Relaxed structures: Sc3Ca on amorphous HfO2

The learned potential PET-MAD made the oxide and the electrode by melting and quenching. DFT then relaxed the atoms toward forces of 0.1 eV/Å.

A periodic stack of oxide and electrode (Ca10Hf42O84Sc31), relaxed in r2SCAN:
167
Lattice="10.5 0 0 0 10.5 0 0 0 24.6719" pbc="T T T"
Hf 2.671 1.88 0.07
Hf 8.25 5.417 0.102
O 1.38 5.988 0.212
O 3.745 3.725 0.255
Hf 6.018 2.9 0.626
Hf 5.398 10.306 0.754
O 4.159 8.642 0.92
O 7.986 3.586 1.033
Hf 5.622 6.869 0.962
O 1.467 8.422 1.01
O 6.877 8.741 0.998
O 1.859 0.524 1.292
O 3.678 6.28 1.441
O 9.535 7.999 1.431
O 9.793 5.303 1.485
Hf 0.017 9.886 1.52
O 4.534 1.609 1.588
Hf 10.226 3.322 1.603
O 1.901 3.005 1.873
O 7.38 6.148 1.894
Hf 0.62 6.802 2.034
O 10.022 1.45 2.182
O 5.423 4.199 2.199
Hf 3.383 4.456 2.373
O 6.85 2.054 2.717
O 8.616 9.931 2.691
Hf 7.855 8.061 2.789
O 5.447 10.082 2.838
Hf 3.845 8.71 3.047
O 5.59 7.512 3.061
Hf 1.925 1.36 3.239
Hf 7.107 4.275 3.283
O 1.496 5.309 3.332
O 0.764 10.129 3.415
Hf 8.534 1.182 3.616
O 1.907 7.815 3.566
Hf 5.197 1.409 3.84
O 3.527 2.73 3.857
O 8.869 3.308 3.869
O 9.614 7.313 3.876
O 3.365 0.054 4.007
O 4.018 5.302 4.13
Hf 0.331 3.984 4.506
O 7.289 5.754 4.667
O 0.89 2.134 4.807
O 5.96 3.385 4.806
O 7.489 8.367 4.781
Hf 0.217 8.887 4.882
O 6.953 0.889 5.027
O 3.947 8.071 4.994
Hf 2.574 6.454 5.122
O 9.413 0.177 5.247
Hf 5.806 7.121 5.378
Hf 4.132 3.766 5.717
O 2.081 4.475 5.789
Hf 8.858 6.668 5.942
O 0.663 6.976 5.868
O 9.591 4.746 6.05
O 4.248 1.466 6.098
O 1.648 9.569 6.109
Hf 7.675 9.873 6.198
Hf 3.732 9.894 6.277
Ca 7.647 3.167 6.441
O 4.473 5.84 6.416
O 5.658 9.171 6.4
O 9.418 8.608 6.64
Ca 0.559 1.058 6.85
O 7.12 7.014 6.968
Sc 0.863 4.777 7.462
Sc 1.331 7.977 7.639
Sc 4.383 1.75 8.247
Sc 3.563 6.139 8.23
Ca 5.906 8.468 8.615
Ca 9.241 8.97 9.198
Sc 5.765 4.211 9.41
Sc 9.07 4.243 9.618
Sc 7.465 1.468 9.685
Sc 2.965 9.88 9.797
Sc 0.419 1.441 10.147
Sc 2.629 3.573 10.217
Sc 1.026 6.237 10.37
Sc 4.881 2.017 11.488
Ca 4.171 6.457 11.656
Sc 8.713 6.617 11.892
Sc 0.656 9.005 12.054
Sc 7.428 3.714 12.169
Sc 0.103 3.837 12.264
Ca 6.084 9.505 12.415
Sc 9.083 0.839 12.599
Sc 2.169 0.981 12.774
Sc 3.013 3.862 13.661
Sc 1.102 6.496 13.693
Sc 8.688 8.347 14.586
Ca 6.519 1.776 14.837
Sc 9.148 5.139 14.845
Ca 5.922 5.934 14.783
Sc 3.319 8.604 14.831
Sc 0.223 2.262 14.977
Sc 0.701 9.958 15.323
Sc 3.233 1.493 15.916
Sc 1.201 4.461 16.502
Sc 0.425 7.431 16.636
Sc 5.856 9.397 16.675
Ca 3.625 6.152 17.566
Ca 8.266 3.111 17.724
Sc 9.09 9.914 17.729
O 7.284 8.5 17.87
O 3.094 1.188 18.05
O 6.784 4.849 18.046
Hf 8.044 6.543 17.975
Sc 2.84 9.56 17.972
Hf 1.025 1.793 18.183
O 9.816 7.489 18.48
O 1.378 3.873 18.609
O 5.015 9.777 18.614
O 9.616 1.441 18.793
Hf 4.937 1.273 19.079
Hf 0.576 5.907 19.253
O 9.141 5.199 19.462
O 4.561 3.326 19.672
O 6.623 6.776 19.694
O 8.568 9.691 19.749
O 2.747 5.827 19.757
Hf 6.516 8.89 19.776
Hf 6.214 4.644 19.95
O 2.542 9.191 19.996
O 7.579 3.115 20.184
O 1.813 1.828 20.28
Hf 8.393 1.154 20.432
Hf 2.571 3.685 20.364
O 6.416 0.492 20.552
O 0.76 7.346 20.755
O 4.912 8.141 21.012
Hf 2.947 7.466 21.058
Hf 9.769 8.612 21.141
O 4.151 0.899 21.191
O 0.699 4.597 21.168
Hf 9.066 4.338 21.278
Hf 2.34 0.125 21.447
O 4.89 5.434 21.399
O 0.121 10.43 21.422
O 7.634 8.321 21.58
O 9.514 2.451 21.73
O 7.358 5.277 21.698
Hf 6.226 6.978 22.139
O 8.176 0.393 22.424
O 2.792 3.586 22.437
Hf 5.733 0.876 22.568
O 2.582 6.136 22.718
O 2.569 8.765 22.674
O 9.697 8.338 23.038
Hf 10.166 1.143 23.083
O 5.621 2.903 23.088
O 1.653 0.927 23.196
Hf 4.449 4.625 23.204
Hf 1.124 4.745 23.234
O 9.573 4.993 23.231
O 5.999 9.503 23.356
O 4.736 6.822 23.701
Hf 8.008 9.151 23.779
O 4.151 0.71 23.93
O 7.385 7.077 23.919
O 0.685 2.971 24.284
Hf 2.74 7.546 24.333
O 6.159 4.944 24.51
O 9.487 0.012 24.589
O 6.736 1.103 24.649

A periodic stack of oxide and electrode (Ca10Hf42O84Sc31), relaxed in r2SCAN:
167
Lattice="10.5 0 0 0 10.5 0 0 0 25.0165" pbc="T T T"
O 0.19 5.714 0.025
O 7.456 9.077 0.217
O 4.832 9.461 0.216
Hf 1.506 0.052 0.335
Hf 0.857 3.777 0.311
Hf 7.54 3.37 0.534
O 8.525 1.212 0.567
O 9.777 8.313 0.636
O 7.274 5.386 0.905
Hf 5.227 5.715 0.861
O 3.671 7.133 1.025
O 5.822 1.452 1.148
Hf 3.911 2.76 1.136
Hf 0.78 7.141 1.291
Hf 8.121 7.286 1.467
O 10.14 3.381 1.948
O 2.815 10.084 1.984
O 0.511 0.381 2.093
O 2.095 3.1 2.051
Hf 4.391 8.792 2.1
O 4.514 4.514 2.232
O 5.966 7.216 2.28
Hf 9.387 1.498 2.37
O 7.622 2.886 2.532
O 0.882 5.672 2.775
O 0.779 8.24 3.082
Hf 6.215 1.403 3.209
O 4.304 2.191 3.156
O 8.055 0.363 3.318
O 8.205 5.694 3.339
O 5.375 10.023 3.307
O 8.269 8.153 3.361
Hf 1.613 9.913 3.645
Hf 0.899 3.848 3.652
Hf 10.02 6.845 4.032
O 3.44 8.422 3.99
O 9.687 2.49 4.236
Hf 4.309 4.002 4.216
Hf 6.715 6.795 4.283
O 6.253 3.165 4.572
Hf 8.195 4.01 4.551
O 4.885 5.935 4.612
O 2.53 4.827 4.674
O 10.489 10.389 4.831
Hf 8.192 9.578 4.95
O 10.081 4.916 4.981
O 2.837 0.194 5.174
O 6.459 0.506 5.257
Hf 3.094 6.847 5.346
O 6.465 8.445 5.405
Hf 4.701 9.715 5.377
O 1.178 7.176 5.521
O 1.327 2.693 5.572
O 7.306 5.464 5.707
O 9.119 7.848 5.721
O 4.193 3.086 6.137
Hf 9.959 1.598 6.157
Hf 6.064 2.086 6.42
O 8.143 2.737 6.394
O 3.985 8.256 6.547
Hf 2.723 1.633 6.68
O 8.82 10.455 6.7
Ca 0.942 4.853 6.859
Ca 0.393 8.938 6.912
O 4.619 0.637 7.033
O 0.967 0.859 7.422
Ca 8.065 6.576 7.48
Ca 4.485 4.591 7.963
Sc 7.827 2.985 8.655
Ca 4.352 8.116 8.764
Ca 8.026 10.197 8.791
Sc 5.14 1.254 9.174
Sc 0.695 1.795 9.295
Sc 1.888 6.164 10.246
Sc 9.476 4.699 10.345
Sc 3.299 3.278 10.639
Sc 2.914 0.037 10.839
Sc 6.106 5.425 10.816
Sc 0.351 8.952 10.916
Sc 8.3 7.506 11.175
Sc 8.908 1.399 11.536
Sc 5.868 9.873 11.757
Sc 6.218 2.692 11.966
Sc 0.829 3.572 12.233
Sc 3.609 5.41 12.865
Sc 0.956 0.712 12.987
Sc 0.467 6.51 13.03
Sc 8.301 4.981 13.331
Sc 2.702 8.706 13.321
Sc 3.71 1.65 13.444
Sc 9.261 9.093 13.733
Ca 6.257 7.385 14.32
Sc 9.43 2.553 14.734
Ca 6.839 0.636 14.782
Sc 5.577 3.817 14.836
Sc 1.773 3.843 15.051
Sc 0.423 0.081 16.246
Ca 3.559 6.498 16.486
Sc 0.143 6.599 16.493
Ca 3.817 10.426 16.529
Sc 8.424 8.489 17.122
Sc 7.874 4.841 17.171
Sc 8.443 1.243 17.658
Sc 3.64 3.246 17.842
O 1.69 7.327 17.753
O 1.708 10.259 17.874
Sc 0.256 3.378 17.959
O 8.603 3.209 18.187
O 4.036 1.142 18.369
O 3.66 5.375 18.495
Hf 0.488 8.806 18.784
O 1.924 2.715 19.063
O 8.667 8.469 19.133
O 5.201 3.319 19.162
Hf 1.766 5.831 19.164
O 7.492 5.188 19.494
Hf 5.392 5.316 19.518
Hf 2.419 0.776 19.566
O 8.012 1.018 19.631
Hf 5.786 1.343 19.595
Hf 9.092 6.525 19.778
Hf 8.501 3.339 20.245
O 0.552 7.186 20.232
O 2.482 9.155 20.265
O 6.164 9.857 20.315
O 5.183 7.216 20.42
Hf 8.215 9.728 20.694
O 4.12 0.692 20.818
O 10.324 9.646 20.787
O 2.27 4.852 20.916
Hf 0.832 3.327 21.029
Hf 4.498 8.992 21.033
O 6.69 2.515 21.071
O 9.517 4.964 21.266
O 1.757 1.528 21.446
O 7.888 7.67 21.403
O 5.282 5.012 21.575
O 9.559 2.405 21.85
Hf 1.164 8.631 22.002
Hf 6.365 6.62 22.379
O 3.856 3.189 22.629
O 2.618 7.073 22.634
Hf 5.931 3.264 22.733
Hf 3.359 1.221 22.765
O 5.346 8.44 22.762
O 2.943 9.648 22.808
O 8.128 10.308 22.825
O 7.383 4.769 22.86
Hf 2.892 5.013 22.863
O 10.313 7.402 22.867
O 0.982 4.278 23.064
O 5.287 1.025 23.172
Hf 9.408 5.42 23.273
Hf 9.375 1.503 23.581
O 0.144 10.087 23.608
O 7.334 2.179 23.824
Hf 8.99 8.682 23.85
O 4.829 6.227 23.906
O 8.023 6.874 23.953
Hf 3.716 8.076 24.122
O 9.279 3.675 24.445
Hf 6.469 0.248 24.642
O 0.584 1.848 24.664
O 3.064 1.304 24.844
O 2.866 4.285 24.914
O 5.527 3.737 24.96
O 1.86 8.577 25

A periodic stack of oxide and electrode (Ca10Hf42O84Sc31), relaxed in r2SCAN:
167
Lattice="10.5 0 0 0 10.5 0 0 0 25.3087" pbc="T T T"
Hf 0.437 6.609 0.038
Hf 8.192 4.499 0.076
Hf 3.058 9.098 0.068
Hf 8.159 9.415 0.106
Hf 5.532 6.721 0.488
O 1.803 0.209 0.557
O 9.567 8.015 0.7
O 4.307 0.191 0.911
O 7.08 0.594 1.006
O 6.634 8.463 1.113
O 1.796 5.439 1.199
O 7.19 5.784 1.327
O 1.552 8.005 1.347
O 0.036 2.335 1.44
O 9.854 5.174 1.387
O 9.538 10.354 1.536
O 5.39 2.737 1.581
O 2.765 3.049 1.565
O 4.082 8.132 1.606
O 4.387 5.679 1.837
O 8.064 3.421 1.916
Hf 2.686 0.933 2.333
Hf 8.568 1.491 2.324
Hf 0.802 3.948 2.473
Hf 2.783 6.829 2.581
Hf 10.423 8.69 2.62
Hf 5.787 9.652 2.59
Hf 4.647 3.942 2.853
Hf 8.175 5.285 3.07
O 1.304 10.198 3.137
O 8.93 7.163 3.401
O 7.272 0.305 3.481
O 4.073 10.437 3.45
O 2.454 4.808 3.639
O 1.814 2.194 3.76
O 6.19 5.052 3.761
O 1.111 7.343 3.777
O 9.846 4.285 3.95
O 9.527 1.59 4.057
O 5.874 8.406 4.097
O 3.665 7.302 4.391
O 4.476 2.85 4.515
O 9.671 9.487 4.518
Hf 0.789 0.684 4.956
Hf 4.153 9.293 5.319
Hf 8.065 0.397 5.398
Hf 2.562 3.392 5.389
Hf 5.407 6.317 5.355
Hf 8.978 7.723 5.414
O 7.633 2.446 5.532
Hf 1.955 6.539 5.543
O 7.502 6.374 5.74
O 2.567 0.181 5.766
O 5.861 0.27 5.833
Hf 9.828 3.191 5.825
O 3.613 5.322 5.979
Hf 5.749 2.408 6.18
O 1.035 4.613 6.153
O 9.794 1.046 6.43
O 0.005 7.099 6.461
O 5.878 4.47 6.598
O 5.124 7.878 6.702
O 8.096 9.089 6.677
O 3.651 2.626 6.939
Sc 7.622 5.064 7.38
Sc 3.102 0.81 7.688
Sc 6.149 9.661 7.669
Sc 0.399 5.662 7.932
Sc 3.487 8.049 8.003
Ca 4.099 4.489 8.183
Sc 9.676 0.852 8.446
Sc 8.955 8.343 8.719
Sc 6.77 1.626 9.594
Sc 9.242 3.682 9.646
Sc 1.524 2.168 10.289
Sc 0.986 9.342 10.435
Sc 7.505 6.204 10.591
Sc 4.013 0.115 10.88
Sc 6.867 9.198 10.923
Ca 3.704 6.968 11.194
Sc 0.032 6.232 11.333
Sc 9.347 0.991 11.464
Ca 5.222 3.688 11.624
Sc 8.78 3.92 12.6
Sc 1.536 3.765 12.861
Sc 9.28 8.675 12.868
Sc 1.315 0.442 13.181
Sc 7.012 0.792 13.205
Sc 1.783 7.827 13.738
Sc 4.044 1.572 13.841
Sc 4.921 8.912 13.751
Sc 7.307 6.515 13.909
Sc 3.967 5.704 14.457
Sc 6.425 3.585 14.744
Sc 10.353 5.488 14.856
Sc 9.561 2.286 14.958
Ca 2.183 3.13 16.022
Ca 2.749 9.921 16.504
Ca 9.455 8.527 16.554
Ca 6.299 0.747 16.876
Sc 8.212 4.747 17.205
Ca 6.122 7.385 17.18
Ca 4.874 4.245 17.718
Ca 2.176 6.557 17.798
O 0.205 7.727 18.351
O 2.644 3.453 18.509
O 2.731 8.617 18.531
O 8.731 3.065 18.566
Sc 0.2 3.764 18.582
O 6.774 5.6 18.802
O 4.332 0.623 18.886
O 7.087 0.622 19.022
Hf 2.375 1.499 19.196
O 3.894 5.811 19.262
O 5.666 8.128 19.327
Hf 0.827 9.366 19.325
O 9.393 9.94 19.328
O 0.467 1.962 19.625
O 5.679 3.527 19.636
O 1.179 5.318 19.75
Hf 8.96 1.418 19.847
Hf 4.052 9.315 19.848
Hf 9.985 6.527 19.88
Hf 7.445 9.261 20.069
Hf 7.694 3.985 20.154
Hf 5.787 1.648 20.31
Hf 5.546 6.239 20.347
Hf 2.908 4.322 20.406
O 8.45 7.629 20.733
O 2.28 10.417 20.65
O 3.616 2.243 20.95
O 0.744 8.184 21.028
O 5.61 10.156 21.08
O 8.137 0.379 21.465
O 9.063 2.935 21.546
O 3.679 8.402 21.644
O 4.329 5.037 21.719
O 6.918 5.186 21.682
O 9.702 5.683 21.768
O 1.651 3.498 21.887
O 6.169 7.581 21.863
O 6.276 2.57 22.102
Hf 1.896 9.121 22.36
Hf 7.993 6.74 22.647
Hf 2.678 1.717 22.749
Hf 0.011 4.205 22.831
Hf 5.435 9.167 22.925
Hf 7.977 1.713 22.994
O 1.076 0.461 23.068
Hf 5.568 4.28 23.165
O 3.551 10.293 23.455
O 7.657 8.415 23.734
O 6.362 0.348 23.776
O 4.138 2.693 23.975
O 1.346 5.22 24.049
O 1.636 8.126 24.118
O 9.438 3.044 24.152
O 6.772 5.703 24.152
O 9.322 5.833 24.196
O 9.054 0.446 24.28
O 1.603 2.629 24.299
O 4.666 8.08 24.448
O 6.88 3.055 24.511
O 4.376 5.209 24.617
Hf 0.279 1.234 25.006
Hf 2.771 4.138 25.108
Hf 5.552 1.527 25.303
